Relaxed structures from a DFT study of one Pt atom on free-standing graphene with a six-atom hole (one ring) whose 6 rim atoms are replaced by O

They can include metastable forms and reference structures, such as a clean host or a free molecule. Learned potentials proposed many of the starting structures, and made any amorphous part.

A slab (C60O6Pt), relaxed in r2SCAN+rVV10:
67
Lattice="14.7285 0 0 -7.3642 12.7552 0 0 0 14" pbc="T T F"
C 3.64 0.705 5.943
O 2.448 1.418 5.934
O 12.255 1.401 5.87
O 0.021 2.841 5.872
C 7.362 7.099 5.948
C 6.136 7.823 5.946
C 8.595 7.821 5.946
C -3.708 9.221 5.947
C 3.705 9.226 5.949
C 8.575 9.245 5.938
C 6.153 9.251 5.939
O 7.366 9.929 5.932
C -4.932 9.951 5.939
C 4.932 9.954 5.939
O -4.92 11.34 5.935
O 4.91 11.343 5.93
C -3.725 12.051 5.943
C 6.121 0.707 5.96
C 8.598 0.705 5.979
C 11.072 0.696 5.959
C 4.884 1.403 5.951
C 7.358 1.419 5.968
C 9.833 1.397 5.987
C 2.44 2.806 5.955
C 4.898 2.827 5.952
C 7.358 2.828 5.957
C 9.822 2.827 5.992
C 1.223 3.513 5.961
C 3.661 3.534 5.957
C 6.122 3.536 5.952
C 8.593 3.538 5.963
C 1.236 4.937 5.987
C 11.049 4.939 6.021
C 3.675 4.953 5.963
C 6.13 4.965 5.951
C 8.595 4.96 5.963
C -2.44 5.655 6.021
C 0.003 5.661 5.992
C 2.453 5.66 5.977
C 4.912 5.671 5.955
C 7.361 5.684 5.953
C 9.819 5.663 5.972
C -2.451 7.082 5.973
C 0.002 7.081 5.964
C 2.454 7.091 5.967
C 4.915 7.1 5.954
C 9.814 7.096 5.956
C -3.69 7.803 5.956
C -1.231 7.791 5.965
C 1.235 7.796 5.958
C 3.69 7.807 5.957
C -1.241 9.221 5.956
C 1.239 9.22 5.954
C -2.467 9.928 5.951
C -0.002 9.928 5.955
C 2.465 9.926 5.954
C -0.004 11.336 5.959
C -2.481 11.352 5.95
C 2.472 11.351 5.959
C -1.244 12.048 5.958
C 1.235 12.048 5.966
C 3.712 12.044 5.953
C 11.041 3.529 6.067
C -1.215 4.957 6.067
C 12.277 2.752 6.26
C -1.16 3.498 6.261
Pt 12.944 3.086 8.13

A slab (C60O6Pt), relaxed in r2SCAN+rVV10:
67
Lattice="14.7285 0 0 -7.3642 12.7552 0 0 0 14" pbc="T T F"
C 3.653 0.705 6.245
C 6.135 0.707 6.248
C 8.616 0.707 6.245
C 11.088 0.701 6.244
O 2.459 1.414 6.238
C 4.898 1.402 6.248
C 7.375 1.42 6.248
C 9.851 1.404 6.247
O 0.013 2.829 6.232
C 2.444 2.801 6.247
C -1.195 3.509 6.25
C 1.226 3.508 6.247
C 6.17 9.246 6.249
C 8.59 9.248 6.247
O 7.377 9.927 6.232
C -4.92 9.954 6.247
O -4.905 11.342 6.238
C 0.011 11.335 6.248
O 4.932 11.347 6.25
C -2.466 11.354 6.248
C 2.487 11.351 6.246
C -1.229 12.049 6.248
C 1.252 12.049 6.245
C -3.711 12.051 6.245
C 3.724 12.055 6.244
O 12.297 1.408 6.25
C 4.911 2.828 6.251
C 7.377 2.828 6.252
C 9.843 2.829 6.255
C 12.315 2.811 6.255
C 3.67 3.531 6.252
C 6.137 3.536 6.253
C 8.617 3.536 6.256
C 11.085 3.531 6.259
C -1.215 4.936 6.255
C 1.244 4.934 6.253
C 3.687 4.95 6.256
C 11.068 4.95 6.26
C 6.144 4.964 6.256
C 8.611 4.964 6.258
C -2.436 5.657 6.259
C 0.014 5.657 6.254
C 2.464 5.657 6.257
C 4.925 5.667 6.258
C 7.378 5.683 6.256
C 9.83 5.667 6.259
C -2.439 7.088 6.258
C 0.014 7.073 6.256
C 2.466 7.088 6.259
C 4.928 7.099 6.259
C 7.379 7.098 6.254
C 9.828 7.098 6.257
C -3.677 7.806 6.256
C -1.22 7.792 6.256
C 1.247 7.792 6.257
C 3.704 7.806 6.26
C 6.15 7.82 6.255
C 8.608 7.822 6.253
C -3.694 9.225 6.252
C -1.227 9.22 6.253
C 1.253 9.219 6.255
C 3.721 9.225 6.259
C -2.453 9.928 6.251
C 0.013 9.928 6.252
C 2.479 9.927 6.254
C 4.95 9.945 6.254
Pt 13.784 0.001 7.768

A slab (C60O6Pt), relaxed in r2SCAN+rVV10:
67
Lattice="14.7285 0 0 -7.3642 12.7552 0 0 0 14" pbc="T T F"
O 4.81 11.282 5.753
O 2.454 1.418 6.447
O 12.279 1.421 6.413
O 0.004 2.826 6.423
C 12.301 2.807 6.447
C -1.206 3.508 6.435
C 1.215 3.509 6.436
C -1.228 4.932 6.431
C 1.23 4.933 6.429
C -2.45 5.657 6.442
C -0.001 5.655 6.415
C 2.451 5.659 6.443
C -2.455 7.088 6.425
C -0.005 7.07 6.393
C 2.449 7.088 6.423
C -3.691 7.806 6.441
C -1.236 7.791 6.396
C 1.227 7.789 6.379
C -3.708 9.228 6.429
C -1.245 9.218 6.392
C 1.226 9.213 6.35
C 3.686 9.221 6.432
C 8.581 9.251 6.445
C -2.469 9.929 6.414
C -0.006 9.925 6.379
C 2.454 9.921 6.357
O 7.37 9.924 6.411
C -4.93 9.958 6.433
O -4.916 11.347 6.42
C -0.002 11.334 6.423
C 2.463 11.339 6.431
C -2.478 11.356 6.428
C -3.719 12.055 6.434
C -1.239 12.05 6.443
C 3.648 0.709 6.45
C 6.129 0.708 6.474
C 8.61 0.702 6.5
C 11.103 0.713 6.488
C 4.894 1.407 6.472
C 7.377 1.416 6.498
C 9.861 1.393 6.518
C 2.437 2.807 6.451
C 4.903 2.832 6.488
C 7.372 2.83 6.511
C 9.84 2.828 6.508
C 3.664 3.537 6.472
C 6.133 3.542 6.506
C 8.611 3.538 6.511
C 11.072 3.533 6.48
C 3.677 4.956 6.474
C 6.136 4.971 6.511
C 8.601 4.967 6.505
C 11.055 4.953 6.473
C 4.914 5.682 6.498
C 7.368 5.69 6.51
C 9.819 5.67 6.488
C 4.912 7.108 6.499
C 7.368 7.109 6.507
C 9.816 7.099 6.472
C 3.683 7.814 6.457
C 6.137 7.845 6.517
C 8.595 7.823 6.479
C 6.168 9.261 6.487
C 4.918 10.046 6.519
C 1.244 12.04 6.457
C 3.794 11.993 6.52
Pt 4.539 11.121 8.247

A slab (C60O6Pt), relaxed in r2SCAN+rVV10:
67
Lattice="14.7285 0 0 -7.3642 12.7552 0 0 0 14" pbc="T T F"
O 4.918 10.308 5.668
C 4.958 9.857 6.83
O 7.383 9.87 7.335
C 3.688 9.221 7.416
C 6.194 9.184 7.375
C 4.908 7.103 7.607
C 3.673 7.82 7.557
C 6.152 7.807 7.626
C 8.604 9.238 7.561
C -4.921 9.966 7.621
C 2.495 9.954 7.616
O -4.918 11.352 7.603
C 3.634 0.722 7.702
C 6.118 0.729 7.729
O 2.439 1.429 7.722
C 4.879 1.423 7.726
C 2.422 2.819 7.739
C 4.888 2.845 7.735
C 3.646 3.549 7.726
C 3.663 4.965 7.708
C 6.129 4.981 7.735
C 2.441 5.671 7.712
C 4.902 5.688 7.689
C 7.367 5.689 7.742
C -2.449 7.11 7.748
C -0.001 7.096 7.719
C 2.446 7.101 7.665
C 7.38 7.099 7.699
C 9.824 7.108 7.73
C -3.686 7.823 7.723
C -1.23 7.816 7.726
C 1.234 7.816 7.674
C 8.605 7.819 7.669
C -3.699 9.243 7.688
C -1.23 9.243 7.71
C 1.252 9.243 7.67
C -2.459 9.95 7.694
C 0.011 9.95 7.704
C -2.476 11.374 7.682
C 0.008 11.361 7.706
C -3.722 12.07 7.663
C -1.237 12.071 7.705
C 1.251 12.074 7.75
C 8.593 0.734 7.789
C 7.355 1.442 7.765
C 9.816 1.452 7.838
O -0.01 2.846 7.821
C 7.356 2.851 7.776
C 9.816 2.869 7.831
C -1.221 3.534 7.83
C 1.199 3.525 7.771
C 6.117 3.556 7.752
C 8.593 3.564 7.798
C 11.06 3.565 7.845
C 1.221 4.949 7.75
C -1.232 4.957 7.789
C 8.597 4.982 7.778
C 11.053 4.977 7.806
C -2.452 5.683 7.784
C -0.005 5.679 7.753
C 9.818 5.685 7.778
C 2.502 11.394 7.785
C 11.037 0.764 7.929
C 12.284 2.837 7.881
O 12.245 1.466 7.975
C 3.715 12.125 8.017
Pt 5.434 11.296 8.332

A slab (C60O6Pt), relaxed in r2SCAN+rVV10:
67
Lattice="14.7285 0 0 -7.3642 12.7552 0 0 0 14" pbc="T T F"
O 5.176 10.695 5.949
C 5.041 9.717 6.845
Pt 5.467 12.323 6.897
C 3.744 9.185 7.206
C 6.2 9.111 7.32
O 7.385 9.833 7.277
C 2.524 9.964 7.312
C 1.25 7.817 7.516
C 3.698 7.792 7.497
C 8.593 9.216 7.528
C 1.282 9.254 7.453
O -4.92 11.335 7.545
C 2.516 11.41 7.484
C 3.665 12.27 7.547
C 0.013 7.098 7.599
C 2.456 7.092 7.575
C -1.22 7.812 7.62
C -3.695 9.23 7.649
C -1.218 9.239 7.6
C -4.926 9.943 7.583
C -2.453 9.938 7.631
C 0.029 9.952 7.561
C 3.621 0.702 7.732
O 2.421 1.41 7.735
C 1.195 3.517 7.745
C 1.22 4.944 7.699
C 0 5.68 7.675
C 2.442 5.662 7.681
C -2.442 7.109 7.704
C 4.91 7.072 7.655
C -3.681 7.816 7.711
C 6.151 7.76 7.659
C 8.604 7.805 7.703
C -2.476 11.361 7.661
C 0.014 11.358 7.657
C -3.729 12.051 7.653
C -1.24 12.059 7.723
C 1.255 12.076 7.7
C 6.099 0.714 7.822
C 4.861 1.403 7.815
O -0.026 2.841 7.771
C 2.408 2.803 7.754
C -1.225 3.54 7.816
C 3.635 3.529 7.79
C 3.657 4.945 7.755
C -1.231 4.965 7.756
C -2.45 5.683 7.779
C 4.896 5.657 7.782
C 7.376 7.074 7.781
C 9.824 7.104 7.779
C 8.565 0.732 7.904
C 10.943 0.818 7.936
C 7.328 1.433 7.92
C 4.872 2.827 7.855
C 12.28 2.862 7.914
C 6.097 3.539 7.925
C 6.114 4.961 7.888
C 8.584 4.986 7.946
C 11.049 4.981 7.884
C 7.354 5.678 7.892
C 9.811 5.685 7.886
C 9.753 1.492 8.036
O 12.217 1.465 8.008
C 7.334 2.842 7.98
C 8.567 3.575 8.014
C 11.047 3.573 7.964
C 9.788 2.897 8.051

A slab (C60O6Pt), relaxed in r2SCAN+rVV10:
67
Lattice="14.7285 0 0 -7.3642 12.7552 0 0 0 14" pbc="T T F"
C 3.645 0.705 7.002
C 6.122 0.706 7.004
C 8.603 0.705 7.005
C 11.083 0.701 7.001
O 2.451 1.416 7.001
C 4.888 1.403 7.003
C 7.363 1.419 7.004
C 9.84 1.4 7.003
O 12.279 1.409 6.995
O 0 2.825 6.999
C 2.431 2.806 7.001
C 4.898 2.828 7.002
C 7.363 2.826 7.001
C 9.829 2.826 7
C 12.296 2.8 7
C -1.214 3.504 7.001
C 1.21 3.507 7.001
C 3.657 3.531 7.002
C 6.124 3.535 7.001
C 8.603 3.534 7
C 11.07 3.528 7
C -1.231 4.931 7.001
C 1.227 4.932 7.001
C 3.672 4.949 7.002
C 11.053 4.947 7
C 6.129 4.963 7.001
C 8.596 4.962 6.999
C -2.451 5.654 7.001
C -0.003 5.654 7.001
C 2.447 5.655 7.002
C 4.91 5.666 7.001
C 7.362 5.681 7
C 9.815 5.665 6.999
C -2.455 7.086 7.001
C -0.003 7.07 7.002
C 2.449 7.086 7.002
C 4.911 7.096 7
C 7.361 7.097 6.999
C 9.811 7.097 6.998
C -3.693 7.804 6.999
C -1.236 7.79 7.002
C 1.23 7.79 7.003
C 3.686 7.803 7.002
C 6.131 7.819 6.999
C 8.591 7.819 6.999
C -3.709 9.222 7
C -1.243 9.218 7.003
C 1.236 9.217 7.004
C 3.701 9.221 7.003
C 6.144 9.243 7.001
C 8.575 9.245 7
C -4.936 9.947 7.001
C -2.469 9.926 7.002
C -0.003 9.926 7.005
C 2.462 9.925 7.004
C 4.927 9.948 7.002
O 7.359 9.923 7.002
O -4.916 11.341 7.002
C -0.003 11.334 7.005
O 4.91 11.337 7.002
C -2.478 11.352 7.004
C 2.473 11.351 7.006
C -1.242 12.047 7.005
C 1.238 12.047 7.006
C 3.716 12.05 7.004
C -3.718 12.054 7.003
Pt -7.215 12.554 6.994

A slab (C60O6Pt), relaxed in r2SCAN+rVV10:
67
Lattice="14.7285 0 0 -7.3642 12.7552 0 0 0 14" pbc="T T F"
Pt 5.276 11.226 5.595
C 3.679 12.136 6.155
C 11.029 0.775 6.295
O 12.235 1.476 6.253
C 9.806 1.463 6.411
C 12.274 2.847 6.362
O -0.018 2.861 6.423
C 9.807 2.881 6.425
C -1.23 3.546 6.416
C 11.051 3.576 6.408
C 2.474 11.409 6.429
C 6.105 0.745 6.531
C 8.579 0.751 6.463
O 2.429 1.447 6.533
C 4.867 1.44 6.533
C 7.343 1.459 6.494
C 2.413 2.837 6.51
C 4.877 2.863 6.519
C 7.345 2.868 6.485
C 1.19 3.542 6.475
C 3.637 3.568 6.522
C 6.107 3.574 6.504
C 8.583 3.578 6.464
C -1.241 4.97 6.464
C 1.213 4.966 6.494
C 3.655 4.985 6.532
C 6.119 4.999 6.517
C 8.588 4.996 6.486
C 11.044 4.989 6.454
C -2.46 5.695 6.476
C -0.015 5.694 6.496
C 2.433 5.691 6.525
C 4.894 5.709 6.549
C 7.359 5.705 6.517
C 9.81 5.697 6.488
C -2.458 7.122 6.516
C -0.011 7.11 6.531
C 9.817 7.12 6.539
C -3.694 7.835 6.546
C -1.24 7.83 6.533
C -0.004 9.966 6.55
C 1.23 12.09 6.496
C 3.622 0.738 6.558
C 2.437 7.12 6.564
C 4.901 7.128 6.615
C 7.374 7.115 6.558
C 1.223 7.832 6.565
C 6.147 7.832 6.607
C 8.599 7.831 6.598
C -3.708 9.256 6.582
C -1.243 9.257 6.551
C 1.237 9.259 6.569
C -4.929 9.979 6.648
C -2.471 9.964 6.573
C 2.476 9.973 6.596
C -2.489 11.389 6.583
C -0.009 11.377 6.55
C -3.735 12.084 6.601
C -1.252 12.087 6.557
C 3.668 7.844 6.652
C 8.596 9.25 6.706
O -4.928 11.365 6.663
C 3.681 9.249 6.769
C 6.195 9.217 6.824
O 7.384 9.884 6.909
C 4.954 9.917 7.304
O 4.933 10.496 8.405

A slab (C60O6Pt), relaxed in r2SCAN+rVV10:
67
Lattice="14.7285 0 0 -7.3642 12.7552 0 0 0 14" pbc="T T F"
O 12.297 1.449 6.244
O -4.896 11.376 6.244
C 3.666 0.731 6.266
C 6.141 0.741 6.274
C 8.622 0.741 6.272
C 11.102 0.738 6.261
O 2.461 1.447 6.259
C 4.904 1.436 6.271
C 9.859 1.435 6.267
C 7.382 1.454 6.273
C 2.452 2.847 6.255
C 12.311 2.835 6.261
O 0.021 2.856 6.26
C 4.917 2.862 6.266
C 7.382 2.862 6.27
C 9.847 2.862 6.267
C -1.202 3.542 6.265
C 1.238 3.548 6.256
C 3.679 3.567 6.258
C 6.143 3.57 6.267
C 8.621 3.57 6.269
C 11.086 3.566 6.267
C -1.211 4.966 6.27
C 1.247 4.971 6.259
C 3.693 4.986 6.259
C 6.149 4.998 6.264
C 8.615 4.998 6.268
C 11.072 4.984 6.271
C -2.431 5.69 6.272
C 0.017 5.691 6.267
C 2.469 5.693 6.259
C 4.931 5.703 6.262
C 7.382 5.718 6.265
C 9.834 5.702 6.27
C -2.434 7.121 6.271
C 0.018 7.106 6.269
C 2.471 7.123 6.263
C 4.934 7.134 6.261
C 7.382 7.134 6.263
C 9.832 7.133 6.268
C -3.672 7.839 6.269
C -1.215 7.825 6.271
C 1.252 7.826 6.267
C 3.71 7.841 6.262
C 6.154 7.858 6.261
C 8.612 7.857 6.264
C -3.689 9.257 6.266
C -1.221 9.253 6.271
C 1.259 9.254 6.269
C 3.727 9.26 6.263
C 6.173 9.285 6.258
C 8.593 9.283 6.26
C -4.914 9.985 6.259
C -2.447 9.96 6.268
C 0.018 9.962 6.272
C 2.485 9.962 6.267
C 4.952 9.99 6.259
O 7.384 9.965 6.251
C -2.457 11.385 6.269
C 0.019 11.369 6.274
C 2.496 11.388 6.268
O 4.935 11.378 6.253
C -3.703 12.081 6.261
C -1.222 12.082 6.274
C 1.259 12.082 6.273
C 3.741 12.085 6.262
Pt 0.48 0.833 7.756

A slab (C60O6), relaxed in r2SCAN+rVV10:
66
Lattice="14.7285 0 0 -7.3642 12.7552 0 0 0 14" pbc="T T F"
C 3.641 0.704 7.002
C 6.122 0.707 6.996
C 8.604 0.706 6.99
C 11.086 0.704 6.986
O 2.445 1.412 6.997
C 4.886 1.401 6.997
C 7.363 1.42 6.99
C 9.841 1.401 6.986
O 12.282 1.412 6.981
O -0.001 2.824 6.984
C 2.43 2.802 6.993
C 4.897 2.827 6.992
C 7.363 2.827 6.989
C 9.83 2.827 6.987
C 12.297 2.802 6.988
C -1.212 3.506 6.989
C 1.21 3.506 6.988
C 3.656 3.53 6.991
C 6.123 3.535 6.99
C 8.603 3.535 6.989
C 11.07 3.53 6.991
C -1.23 4.932 6.992
C 1.228 4.932 6.986
C 3.673 4.949 6.989
C 11.054 4.949 7.001
C 6.13 4.963 6.993
C 8.597 4.963 6.998
C -2.45 5.656 7.001
C -0.001 5.655 6.987
C 2.448 5.656 6.988
C 4.911 5.667 6.992
C 7.363 5.683 7
C 9.815 5.667 7.006
C -2.453 7.087 7.007
C -0.001 7.071 6.99
C 2.451 7.087 6.989
C 4.914 7.098 6.996
C 7.363 7.099 7.009
C 9.813 7.098 7.014
C -3.691 7.805 7.015
C -1.234 7.791 7
C 1.233 7.791 6.99
C 3.689 7.805 6.994
C 6.134 7.822 7.005
C 8.592 7.822 7.016
C -3.708 9.224 7.017
C -1.241 9.219 7.003
C 1.239 9.219 6.993
C 3.706 9.224 6.995
C 6.152 9.248 7.007
C 8.574 9.249 7.018
C -2.467 9.927 7.012
C -0.001 9.927 6.997
C 2.465 9.927 6.994
O 7.363 9.93 7.016
C -4.934 9.953 7.019
C 4.932 9.953 6.998
O -4.919 11.342 7.019
C -0.001 11.335 6.996
O 4.917 11.342 6.993
C -2.479 11.353 7.009
C 2.477 11.353 6.993
C -1.242 12.048 7
C 1.24 12.048 6.992
C -3.723 12.051 7.011
C 3.721 12.051 6.991
